Relaxed structures from a DFT study of a Si dangling bond (backed by three Si, a centre of the Pb family) near the interface of Si2N2O on Si(001)

They can include metastable forms and reference structures, such as a clean host or a free molecule. Learned potentials proposed many of the starting structures, and made any amorphous part.

A reaction's end (H10N51O25Si161, net moment 1 μB), relaxed in r2SCAN:
247
Lattice="11.5491 0 0 0 11.5491 0 -0.0578 0.2343 28.0609" pbc="T T T"
O 7.359 7.483 0.134
N 11.321 0.235 0.182
N 3.496 3.329 0.374
Si 9.489 3.908 0.73
Si 6.533 11.48 0.677
Si 1.376 0.332 0.903
Si 5.097 3.696 0.931
Si 5.89 7.63 0.887
Si 1.361 7.766 0.926
Si 9.694 0.094 0.994
Si 10.474 7.801 1.005
Si 2.069 4.017 1.154
Si 5.806 1.802 2.11
Si 9.612 5.862 2.088
Si 5.953 9.643 2.11
Si 1.888 9.805 2.052
Si 5.577 5.703 2.197
Si 9.517 2.055 2.259
Si 9.746 9.667 2.258
Si 1.664 2.08 2.424
Si 1.912 5.973 2.378
Si 3.887 9.746 3.387
Si 3.799 1.902 3.491
Si 7.634 5.799 3.456
Si 7.614 1.974 3.598
Si 11.46 5.759 3.603
Si 7.776 9.606 3.578
Si 0.079 9.735 3.624
Si 11.348 2.026 3.749
Si 3.816 5.913 3.7
Si 3.819 3.863 4.875
Si 7.656 3.92 4.904
Si 7.666 7.688 4.919
Si 11.513 7.748 4.917
Si 3.85 7.881 4.921
Si 3.814 11.579 4.892
Si 7.684 11.566 4.919
Si 11.495 0.059 5.02
Si 11.459 3.929 5.054
Si 1.91 3.869 6.272
Si 5.727 3.915 6.256
Si 9.525 3.913 6.343
Si 9.586 7.727 6.302
Si 1.901 7.76 6.268
Si 5.75 7.781 6.305
Si 1.909 11.597 6.3
Si 5.741 11.588 6.263
Si 9.562 11.574 6.343
Si 5.74 1.986 7.615
Si 1.914 5.801 7.608
Si 5.713 5.818 7.642
Si 1.899 1.971 7.654
Si 9.562 1.972 7.673
Si 9.567 5.817 7.694
Si 1.87 9.667 7.651
Si 5.739 9.699 7.67
Si 9.556 9.65 7.689
Si 3.822 1.989 8.996
Si 7.636 1.978 9.018
Si 11.509 1.971 9.004
Si -0.009 5.772 8.985
Si 3.793 5.785 9.009
Si 7.629 5.807 9.03
Si 3.796 9.67 9.013
Si 11.507 9.663 9.025
Si 7.636 9.69 9.058
Si -0.009 7.692 10.324
Si 3.805 7.712 10.335
Si 3.782 11.627 10.349
Si 7.629 0.086 10.408
Si 3.781 3.875 10.412
Si 7.636 3.874 10.414
Si 11.521 3.87 10.403
Si 7.628 7.733 10.365
Si 11.497 11.613 10.373
Si 9.602 7.699 11.638
Si 1.874 0.135 11.736
Si 1.901 7.729 11.702
Si 5.703 7.665 11.71
Si 5.672 11.601 11.735
Si 9.577 11.623 11.738
Si 5.697 3.84 11.775
Si 1.866 3.868 11.826
Si 9.586 3.859 11.764
Si 5.666 9.616 12.979
Si 9.603 9.62 12.957
Si 1.887 9.711 12.965
Si 1.919 5.842 13.126
Si 5.751 5.752 13.128
Si 9.582 5.827 13.058
Si 5.603 1.936 13.179
Si 9.588 1.954 13.189
Si 1.826 1.972 13.283
Si 7.636 9.447 14.193
Si 3.757 9.677 14.348
Si -0.018 9.798 14.29
Si 7.583 1.822 14.425
Si 11.492 5.979 14.402
Si 7.705 5.699 14.477
Si 3.852 5.785 14.518
Si 3.739 1.959 14.711
Si 11.445 2.023 14.725
Si 7.63 11.283 15.555
Si 3.773 7.789 15.733
Si -0.032 7.975 15.687
Si 7.58 7.671 15.754
Si 7.819 3.762 15.906
Si -0.021 4.2 15.887
Si 3.798 11.424 15.921
Si 11.42 11.456 15.959
Si 3.813 3.988 16.084
H 8.95 2.72 16.171
Si 9.541 8.129 16.923
Si 5.853 10.698 16.93
Si 1.853 7.868 17.098
Si 5.641 8.181 17.082
Si 9.332 11.023 17.144
Si 5.892 3.654 17.264
Si 1.832 11.107 17.268
Si 9.725 4.446 17.414
Si 1.813 4.653 17.351
O 9.198 0.865 17.97
H 10.9 2.505 18.033
N 1.91 9.448 17.994
N 9.096 9.51 18.042
N 1.695 6.311 18.055
N 6.076 2.223 18.31
N 10.181 3.035 18.521
O 1.526 3.513 18.524
O 5.304 7.298 18.465
N 1.962 0.675 18.609
N 6.263 4.712 18.634
Si 9.792 6.563 18.56
Si 6.226 0.53 18.76
N 8.271 7.133 19.157
H 10.651 3.493 19.304
Si 8.972 1.68 19.378
Si 5.476 5.998 19.443
Si 1.759 2.206 19.455
Si 8.315 8.835 19.503
Si 6.609 3.306 19.567
N 4.902 11.234 19.613
Si 3.358 0.353 19.719
Si 1.132 6.585 19.711
N 11.049 7.099 19.683
Si 1.679 9.473 19.702
N 7.567 0.623 19.866
O 6.849 9.422 19.938
N 3.389 2.059 20.002
N 4.076 5.163 20.017
H 7.916 6.657 19.981
N 8.187 3.135 20.062
O 0.106 9.699 20.058
N 2.13 7.931 20.361
O 10.111 1.194 20.462
N 2.555 10.644 20.613
Si 4.097 3.441 20.694
N 1.317 5.337 20.813
Si 10.87 8.452 20.755
Si 5.551 10.044 20.769
N 0.805 2.505 20.948
O 5.679 3.179 20.904
O 6.252 6.482 20.853
N 9.247 8.812 20.963
Si 2.98 5.496 21.274
N 4.751 8.624 21.455
Si 7.562 0.397 21.556
Si 10.845 2.061 21.616
Si 8.437 3.308 21.755
O 10.069 3.511 21.798
Si 1.322 3.92 21.809
Si 3.1 8.155 21.829
N 3.035 3.899 21.902
N 6.087 11.184 21.978
Si 5.917 7.472 22.129
O -0.001 8.236 22.218
H 7.733 4.465 22.287
Si 2.455 10.802 22.289
N 8.746 11.006 22.344
N 8.064 1.799 22.531
N 3.06 6.606 22.542
Si 8.695 9.327 22.497
O 3.656 0.2 22.709
N 7.178 8.505 22.755
O 1.105 11.448 22.846
N 2.613 9.284 23.007
Si 5.179 0.352 23.21
N 10.767 1.429 23.24
Si 9.143 0.729 23.435
N 5.19 2.061 23.408
H 6.059 2.577 23.424
N 0.804 4.272 23.463
N 5.386 6.413 23.493
H 6.786 8.857 23.631
Si 11.105 8.097 23.772
Si 0.826 1.093 23.908
O 7.948 6.111 23.898
N 9.735 9.141 23.937
N 2.212 2.133 23.975
Si 3.78 5.99 24.015
N 10.539 6.518 23.958
Si 3.886 2.618 24.318
Si 11.317 5.117 24.449
N 3.502 4.327 24.459
Si 6.528 5.988 24.64
Si 1.897 3.684 24.683
Si 2.206 9.38 24.661
Si 9.213 5.967 24.847
N 5.417 11.365 24.81
N 0.888 8.238 24.868
N 8.518 11.57 24.924
N 9.867 4.37 25.031
H 1.798 10.718 24.965
H 5.226 10.416 25.105
O 6.558 4.48 25.237
Si 9.204 10.042 25.303
N 3.21 6.796 25.433
O 0.571 0.723 25.471
O 6.431 7.116 25.818
O 3.463 9.311 25.76
N 0.663 5.553 25.901
Si 1.512 6.999 25.897
N 4.126 2.076 25.985
Si 5.416 0.972 26.074
O 8.079 9.198 26.136
N 6.857 1.958 26.158
N 9.789 1.747 26.333
N 1.631 3.251 26.348
O 8.921 6.694 26.273
O 10.415 10.498 26.301
Si 8.252 0.986 26.381
Si 9.755 3.442 26.455
Si 10.976 0.487 26.556
Si 6.87 3.626 26.608
Si 7.702 7.713 26.635
Si 3.553 7.957 26.672
Si 2.937 2.434 27.156
Si 0.792 4.427 27.273
N 8.363 3.887 27.377
N 1.991 7.684 27.414
O 5.445 11.645 27.459
O 5.772 4.236 27.587
N 10.783 3.985 27.708
H 10.024 8.183 27.652
O 2.399 1.014 27.799
O 4.716 8.031 27.755
N 8.136 0.286 28.014

A reaction's end (H10N51O25Si161, net moment 1 μB), relaxed in r2SCAN:
247
Lattice="11.5491 0 0 0 11.5491 0 -0.0578 0.2343 28.0609" pbc="T T T"
O 7.353 7.464 0.109
N 11.325 0.238 0.184
N 3.499 3.34 0.361
Si 9.49 3.921 0.726
Si 6.536 11.491 0.697
Si 1.383 0.335 0.908
Si 5.099 3.705 0.928
Si 5.891 7.631 0.878
Si 1.363 7.77 0.915
Si 9.7 0.105 1.005
Si 10.48 7.813 0.994
Si 2.075 4.03 1.15
Si 1.903 9.811 2.042
Si 5.818 1.822 2.114
Si 9.626 5.879 2.081
Si 5.965 9.647 2.107
Si 5.587 5.713 2.194
Si 9.53 2.076 2.256
Si 9.759 9.678 2.258
Si 1.675 2.094 2.419
Si 1.924 5.989 2.371
Si 7.649 5.826 3.446
Si 3.903 9.767 3.38
Si 3.812 1.933 3.491
Si 7.63 2.005 3.595
Si 11.476 5.787 3.6
Si 7.791 9.627 3.574
Si 0.098 9.756 3.619
Si 11.363 2.055 3.746
Si 3.829 5.94 3.696
Si 7.707 0.046 4.91
Si 3.837 0.058 4.886
Si 3.839 3.896 4.877
Si 7.679 3.954 4.9
Si 7.69 7.714 4.916
Si -0.009 7.777 4.921
Si 3.875 7.91 4.918
Si 11.52 0.087 5.012
Si 11.483 3.961 5.051
Si 1.934 0.089 6.294
Si 5.769 0.079 6.253
Si 9.587 0.063 6.333
Si 1.935 3.913 6.276
Si 5.753 3.956 6.252
Si 9.55 3.953 6.34
Si 1.932 7.801 6.273
Si 5.779 7.818 6.3
Si 9.613 7.765 6.299
Si 5.776 2.026 7.605
Si 1.95 5.848 7.613
Si 5.748 5.861 7.637
Si 1.911 9.717 7.65
Si 1.934 2.014 7.651
Si 9.594 2.012 7.665
Si 9.599 5.859 7.69
Si 5.777 9.742 7.655
Si 9.588 9.693 7.679
Si -0.006 2.021 8.996
Si 3.864 2.044 8.987
Si 7.671 2.027 9.012
Si 0.022 5.825 8.984
Si 3.835 5.841 9.013
Si 7.663 5.856 9.027
Si -0.007 9.713 9.015
Si 3.847 9.739 9.006
Si 7.673 9.742 9.048
Si 0.021 7.75 10.323
Si 3.849 7.786 10.321
Si 0 0.114 10.362
Si 3.855 0.145 10.354
Si 7.676 0.138 10.403
Si 0.013 3.922 10.396
Si 3.837 3.925 10.41
Si 7.679 3.925 10.411
Si 7.663 7.789 10.357
Si 9.63 7.758 11.64
Si 9.63 0.129 11.721
Si 1.936 0.192 11.711
Si 1.944 7.799 11.678
Si 5.74 7.753 11.703
Si 5.742 0.152 11.759
Si 1.918 3.924 11.802
Si 5.751 3.908 11.783
Si 9.63 3.92 11.756
Si 1.926 9.777 12.95
Si 5.711 9.706 12.981
Si 9.639 9.686 12.952
Si 5.776 5.844 13.108
Si 1.971 5.907 13.08
Si 9.601 5.884 13.057
Si 1.917 2.023 13.249
Si 5.735 2.035 13.238
Si 9.673 2.008 13.168
Si 7.679 9.576 14.21
Si -0.002 6.056 14.345
Si 3.792 9.723 14.339
Si 0.019 9.869 14.277
Si 7.745 1.963 14.513
Si 3.882 5.834 14.502
Si 7.705 5.81 14.476
Si 3.814 2.008 14.706
Si -0.007 2.069 14.676
Si 7.663 11.407 15.598
Si 3.796 7.829 15.721
Si 7.611 7.782 15.737
Si 0 8.037 15.659
Si 0.105 4.24 15.773
Si 7.842 3.901 15.892
Si 3.815 11.467 15.912
Si 11.454 11.535 15.95
Si 3.862 4.031 16.072
Si 9.567 8.332 16.883
Si 5.857 10.696 16.896
Si 9.79 4.673 17.117
Si 1.871 7.896 17.077
Si 5.665 8.184 17.069
Si 5.934 3.669 17.234
Si 9.368 11.168 17.163
Si 1.881 4.681 17.307
Si 1.846 11.128 17.257
N 1.709 6.326 18.033
N 1.916 9.47 17.991
O 9.278 1.048 18.054
N 9.091 9.666 18.074
H 10.5 2.613 18.177
N 6.091 2.185 18.289
Si 9.794 6.711 18.421
O 5.335 7.255 18.433
O 1.575 3.529 18.493
N 10.369 3.572 18.506
N 1.953 0.679 18.615
N 6.343 4.686 18.65
Si 6.139 0.479 18.734
H 11.262 3.893 18.879
N 8.27 7.206 19.068
H 9.643 3.571 19.252
Si 1.781 2.215 19.429
Si 5.524 5.976 19.433
Si 6.636 3.251 19.526
Si 8.299 8.891 19.487
Si 8.812 1.367 19.565
N 11.033 7.077 19.644
N 4.852 11.197 19.62
Si 3.322 0.338 19.734
Si 1.129 6.583 19.681
Si 1.657 9.47 19.692
N 7.463 0.43 19.924
H 7.941 6.705 19.888
N 3.401 2.044 20.004
N 8.235 2.965 20.009
N 4.129 5.132 20.016
O 6.807 9.38 19.96
O 0.08 9.678 20.042
N 2.109 7.926 20.35
O 10.122 1.127 20.484
N 2.513 10.638 20.625
Si 4.133 3.414 20.697
Si 10.85 8.424 20.736
N 1.335 5.317 20.768
O 6.297 6.474 20.837
Si 5.499 9.998 20.768
N 0.794 2.506 20.916
O 5.727 3.121 20.879
N 9.229 8.805 20.955
Si 2.998 5.476 21.243
N 4.724 8.573 21.444
Si 7.458 0.311 21.649
Si 10.856 2.043 21.615
Si 8.416 3.238 21.738
O 10.034 3.47 21.778
Si 1.334 3.911 21.791
Si 3.072 8.129 21.824
N 3.046 3.883 21.882
N 5.993 11.115 22.026
Si 5.913 7.441 22.116
H 7.696 4.432 22.152
O -0.023 8.205 22.199
Si 2.404 10.778 22.299
N 8.698 10.97 22.369
N 8.016 1.754 22.531
N 3.04 6.577 22.524
Si 8.682 9.285 22.504
O 3.584 0.19 22.745
N 7.167 8.467 22.763
O 1.053 11.425 22.853
N 2.588 9.259 23.001
N 10.744 1.421 23.238
Si 5.102 0.32 23.25
Si 9.13 0.704 23.443
N 5.148 2.035 23.392
N 0.792 4.258 23.431
H 6.034 2.514 23.483
N 5.376 6.375 23.465
H 6.793 8.788 23.657
Si 11.096 8.076 23.761
Si 0.808 1.081 23.917
O 7.938 6.051 23.865
N 10.524 6.499 23.937
N 9.731 9.125 23.934
N 2.183 2.13 23.97
Si 3.768 5.972 23.999
Si 3.857 2.606 24.321
N 3.479 4.316 24.448
Si 11.308 5.102 24.423
Si 6.519 5.957 24.617
Si 1.872 3.687 24.685
Si 2.192 9.359 24.66
Si 9.201 5.94 24.825
N 5.389 11.354 24.841
N 0.875 8.216 24.858
N 8.51 11.56 24.93
N 9.866 4.349 25.013
H 1.778 10.698 24.953
H 5.221 10.405 25.147
O 6.54 4.454 25.224
Si 9.2 10.03 25.305
N 3.211 6.794 25.41
O 0.562 0.707 25.474
O 6.43 7.103 25.777
O 3.45 9.303 25.753
N 0.683 5.52 25.86
Si 1.515 6.979 25.882
N 4.118 2.077 25.982
Si 5.405 0.972 26.096
O 8.065 9.184 26.119
N 6.852 1.952 26.153
O 8.912 6.681 26.242
N 9.786 1.74 26.327
N 1.62 3.233 26.347
O 10.409 10.489 26.301
Si 8.249 0.983 26.392
Si 9.754 3.436 26.45
Si 10.97 0.479 26.566
Si 6.866 3.62 26.607
Si 7.693 7.695 26.615
Si 3.551 7.946 26.663
Si 2.933 2.435 27.161
Si 0.792 4.42 27.269
N 8.362 3.886 27.365
N 1.99 7.664 27.398
O 5.439 11.658 27.482
O 5.772 4.243 27.579
H 10.017 8.19 27.643
N 10.778 3.996 27.693
O 4.721 8.029 27.735
O 2.405 1.011 27.797
N 8.137 0.293 28.02

A reaction's end (H10N51O25Si161, net moment 1 μB), relaxed in r2SCAN:
247
Lattice="11.5491 0 0 0 11.5491 0 -0.0578 0.2343 28.0609" pbc="T T T"
O 7.36 7.498 0.13
N 11.329 0.234 0.176
N 3.504 3.337 0.37
Si 9.497 3.91 0.729
Si 6.54 11.486 0.672
Si 1.384 0.338 0.9
Si 5.105 3.703 0.929
Si 5.889 7.641 0.881
Si 1.368 7.774 0.92
Si 9.703 0.099 0.99
Si 10.481 7.81 1.004
Si 2.078 4.024 1.151
Si 1.899 9.813 2.05
Si 5.816 1.81 2.109
Si 9.624 5.87 2.087
Si 5.96 9.653 2.11
Si 5.586 5.713 2.193
Si 9.527 2.06 2.258
Si 9.757 9.676 2.26
Si 1.673 2.087 2.421
Si 1.924 5.983 2.374
Si 3.897 9.758 3.389
Si 3.809 1.914 3.49
Si 7.645 5.812 3.453
Si 7.624 1.985 3.597
Si 11.474 5.774 3.605
Si 7.785 9.618 3.578
Si 0.092 9.748 3.625
Si 11.36 2.038 3.749
Si 3.827 5.926 3.699
Si 3.827 0.044 4.894
Si 3.833 3.877 4.874
Si 7.669 3.933 4.902
Si 7.68 7.701 4.92
Si 11.532 7.763 4.924
Si 3.865 7.894 4.923
Si 7.697 11.579 4.92
Si 11.51 0.073 5.022
Si 11.473 3.943 5.054
Si 1.924 0.067 6.304
Si 5.755 0.056 6.266
Si 1.925 3.887 6.274
Si 5.741 3.931 6.256
Si 9.539 3.93 6.343
Si 9.602 7.745 6.304
Si 1.922 7.78 6.279
Si 5.767 7.797 6.308
Si 9.576 11.591 6.344
Si 5.758 2.004 7.618
Si 1.935 5.818 7.615
Si 5.732 5.834 7.644
Si 1.918 1.992 7.659
Si 9.578 1.991 7.674
Si 9.584 5.834 7.696
Si 1.895 9.692 7.664
Si 5.758 9.718 7.674
Si 9.573 9.67 7.693
Si 3.842 2.013 9.001
Si 7.654 1.999 9.022
Si 11.526 1.994 9.005
Si 0.009 5.791 8.987
Si 3.816 5.803 9.017
Si 7.647 5.825 9.034
Si 3.824 9.704 9.031
Si 11.526 9.683 9.029
Si 7.655 9.713 9.064
Si 0.002 7.711 10.327
Si 3.816 7.736 10.337
Si 3.829 0.117 10.375
Si 7.655 0.111 10.416
Si 11.525 0.087 10.373
Si -0.009 3.892 10.408
Si 3.812 3.893 10.425
Si 7.658 3.894 10.421
Si 7.64 7.754 10.366
Si 9.611 7.715 11.641
Si 1.905 0.155 11.735
Si 1.911 7.747 11.704
Si 5.712 7.703 11.709
Si 9.608 11.646 11.738
Si 5.721 0.115 11.778
Si 1.89 3.888 11.826
Si 5.729 3.866 11.799
Si 9.608 3.883 11.773
Si 9.62 9.64 12.951
Si 1.902 9.731 12.963
Si 5.679 9.655 12.977
Si 5.744 5.796 13.125
Si 9.568 5.848 13.07
Si 1.918 5.86 13.129
Si 9.648 1.972 13.191
Si 1.883 1.989 13.277
Si 5.715 1.996 13.263
Si 7.649 9.501 14.183
Si 3.771 9.701 14.347
Si -0.004 9.808 14.285
Si 11.485 5.982 14.402
Si 7.725 1.906 14.541
Si 3.849 5.806 14.52
Si 7.673 5.752 14.485
Si 3.786 1.984 14.718
Si 11.506 2.021 14.708
Si 7.653 11.315 15.566
Si 7.573 7.728 15.736
Si 3.779 7.811 15.729
Si -0.025 7.982 15.678
Si 7.789 3.856 15.922
Si -0.013 4.184 15.871
Si 3.809 11.445 15.921
Si 11.434 11.463 15.955
Si 3.804 4.009 16.088
Si 9.542 8.152 16.901
Si 5.861 10.723 16.926
Si 1.856 7.874 17.088
Si 5.641 8.208 17.083
Si 9.343 11.034 17.147
Si 5.873 3.697 17.261
Si 1.81 4.652 17.337
Si 1.839 11.113 17.263
Si 9.704 4.36 17.358
O 9.195 0.887 17.956
N 1.695 6.309 18.036
N 1.913 9.453 17.985
N 9.107 9.519 18.04
H 10.921 2.488 18.063
N 6.073 2.249 18.3
N 10.193 3.025 18.529
O 1.525 3.518 18.518
Si 9.754 6.546 18.495
O 5.299 7.316 18.461
N 1.959 0.681 18.604
N 6.268 4.737 18.638
Si 6.219 0.553 18.753
N 8.251 7.135 19.116
H 10.647 3.51 19.303
Si 8.972 1.685 19.374
Si 1.759 2.21 19.449
Si 5.47 6.015 19.442
Si 8.309 8.834 19.484
Si 6.61 3.323 19.56
N 11.028 7.065 19.63
N 4.899 11.242 19.606
Si 3.353 0.355 19.713
Si 1.123 6.573 19.687
Si 1.671 9.467 19.691
N 7.564 0.632 19.856
H 7.91 6.654 19.945
O 6.846 9.426 19.925
N 3.388 2.061 19.997
N 4.071 5.172 20.009
O 0.094 9.665 20.042
N 8.188 3.143 20.058
N 2.122 7.921 20.345
O 10.108 1.189 20.457
N 2.544 10.642 20.6
Si 4.095 3.446 20.686
Si 10.854 8.412 20.727
N 1.307 5.338 20.805
O 6.25 6.493 20.85
Si 5.55 10.048 20.758
N 0.802 2.505 20.942
O 5.679 3.19 20.897
N 9.237 8.794 20.946
Si 2.972 5.499 21.264
N 4.746 8.628 21.447
Si 7.563 0.395 21.545
H 9.331 6.011 21.483
Si 10.845 2.053 21.611
Si 8.435 3.305 21.754
O 10.068 3.5 21.801
Si 1.317 3.92 21.803
Si 3.094 8.153 21.814
N 3.03 3.903 21.892
N 6.089 11.183 21.969
Si 5.915 7.479 22.126
O -0.017 8.189 22.19
H 7.72 4.448 22.303
Si 2.452 10.8 22.277
N 8.749 11 22.327
N 8.064 1.791 22.524
N 3.059 6.607 22.534
Si 8.696 9.321 22.482
O 3.659 0.191 22.697
N 7.177 8.508 22.75
O 1.107 11.45 22.837
N 2.6 9.281 22.99
Si 5.18 0.35 23.201
N 10.768 1.421 23.236
Si 9.145 0.721 23.424
N 5.19 2.059 23.397
H 6.059 2.575 23.408
N 0.803 4.27 23.46
N 5.386 6.418 23.491
H 6.788 8.867 23.624
Si 11.105 8.084 23.753
Si 0.83 1.092 23.903
O 7.948 6.113 23.903
N 9.744 9.139 23.918
N 2.216 2.132 23.969
Si 3.78 5.992 24.007
N 10.534 6.511 23.965
Si 3.89 2.618 24.311
N 3.505 4.328 24.449
Si 11.316 5.111 24.45
Si 6.526 5.99 24.64
Si 2.202 9.374 24.646
Si 1.901 3.683 24.675
N 0.889 8.228 24.849
N 5.417 11.366 24.803
Si 9.211 5.959 24.854
N 8.523 11.564 24.914
N 9.867 4.363 25.032
H 1.788 10.709 24.955
H 5.221 10.419 25.1
O 6.559 4.481 25.236
Si 9.215 10.037 25.289
N 3.21 6.793 25.429
O 0.58 0.725 25.468
O 3.464 9.309 25.741
O 6.43 7.118 25.818
N 0.661 5.553 25.901
Si 1.512 6.998 25.89
N 4.133 2.081 25.979
Si 5.422 0.973 26.067
N 6.865 1.958 26.149
O 8.091 9.191 26.121
N 9.795 1.741 26.327
N 1.639 3.255 26.343
O 8.919 6.685 26.28
O 10.425 10.494 26.288
Si 8.258 0.981 26.372
Si 10.983 0.483 26.55
Si 9.761 3.435 26.457
Si 6.877 3.625 26.605
Si 7.705 7.713 26.632
Si 3.553 7.961 26.662
Si 2.945 2.44 27.152
Si 0.797 4.428 27.27
N 8.369 3.881 27.378
N 1.99 7.694 27.403
O 5.452 11.65 27.454
O 5.782 4.237 27.585
N 10.79 3.979 27.708
O 4.713 8.042 27.75
H 10.026 8.192 27.652
O 2.408 1.02 27.796
N 8.143 0.287 28.01
